Relaxed surfaces of Sc2CoGe6 (C2/m)

Miller indices refer to the conventional cell with roughly a = 7.7 Å, b = 7.8 Å, c = 10.6 Å, beta = 100.2°. A slab's termination, or an adsorbate's site, needn't be the most stable one. Unless it was free, the lattice is the bulk crystal's, which may come from another functional.

A (001) slab with C added as an adsorbate (1 C, 2 Co, 12 Ge and 4 Sc atoms), relaxed in RPBE with the first 9 atoms held:
19
Lattice="5.5844 0 0 -0.0269 5.5843 0 0 0 22.8635" pbc="T T F"
Ge 3.441 0.821 6.143
Ge 0.805 3.445 6.143
Ge 3.327 3.343 6.518
Ge 0.937 0.941 6.609
Co 4.901 4.925 7.16
Sc 4.879 2.095 8.693
Sc 2.071 4.889 8.693
Ge 2.094 2.104 8.895
Ge 4.805 4.829 9.488
Ge 0.757 0.662 10.948
Ge 3.328 3.479 11.067
Sc 3.534 0.744 11.748
Sc 0.554 3.348 11.752
Co 0.313 0.547 13.316
Ge 4.27 4.282 13.625
C 4.371 2.073 13.671
Ge 2.194 2.125 13.863
Ge 1.813 4.622 14.488
Ge 5.325 1.702 15.407

A (001) slab (2 Co, 12 Ge and 4 Sc atoms), relaxed in RPBE with the first 9 atoms held:
18
Lattice="5.5844 0 0 -0.0269 5.5843 0 0 0 22.8635" pbc="T T F"
Ge 3.441 0.821 6.143
Ge 0.805 3.445 6.143
Ge 3.327 3.343 6.518
Ge 0.937 0.941 6.609
Co 4.901 4.925 7.16
Sc 4.879 2.095 8.693
Sc 2.071 4.889 8.693
Ge 2.094 2.104 8.895
Ge 4.805 4.829 9.488
Ge 0.747 0.762 10.877
Ge 3.455 3.496 11.471
Sc 3.486 0.709 11.68
Sc 0.67 3.488 11.672
Co 0.65 0.671 13.202
Ge 2.233 2.244 13.846
Ge 4.625 4.644 13.756
Ge 2.118 4.765 14.182
Ge 4.759 2.143 14.271

A (001) slab with CH3 added as an adsorbate (1 C, 2 Co, 12 Ge, 3 H and 4 Sc atoms), relaxed in RPBE with the first 9 atoms held:
22
Lattice="5.5844 0 0 -0.0269 5.5843 0 0 0 22.8635" pbc="T T F"
Ge 3.441 0.821 6.143
Ge 0.805 3.445 6.143
Ge 3.327 3.343 6.518
Ge 0.937 0.941 6.609
Co 4.901 4.925 7.16
Sc 4.879 2.095 8.693
Sc 2.071 4.889 8.693
Ge 2.094 2.104 8.895
Ge 4.805 4.829 9.488
Ge 0.715 0.779 10.867
Ge 3.384 3.523 11.299
Sc 3.454 0.735 11.721
Sc 0.615 3.499 11.727
Co 0.584 0.688 13.181
Ge 4.519 4.664 13.702
Ge 2.15 2.296 13.807
Ge 2.025 4.809 14.246
Ge 4.688 2.161 14.287
C 4.744 2.139 16.307
H 4.501 1.125 16.646
H 0.175 2.398 16.632
H 4.021 2.855 16.716
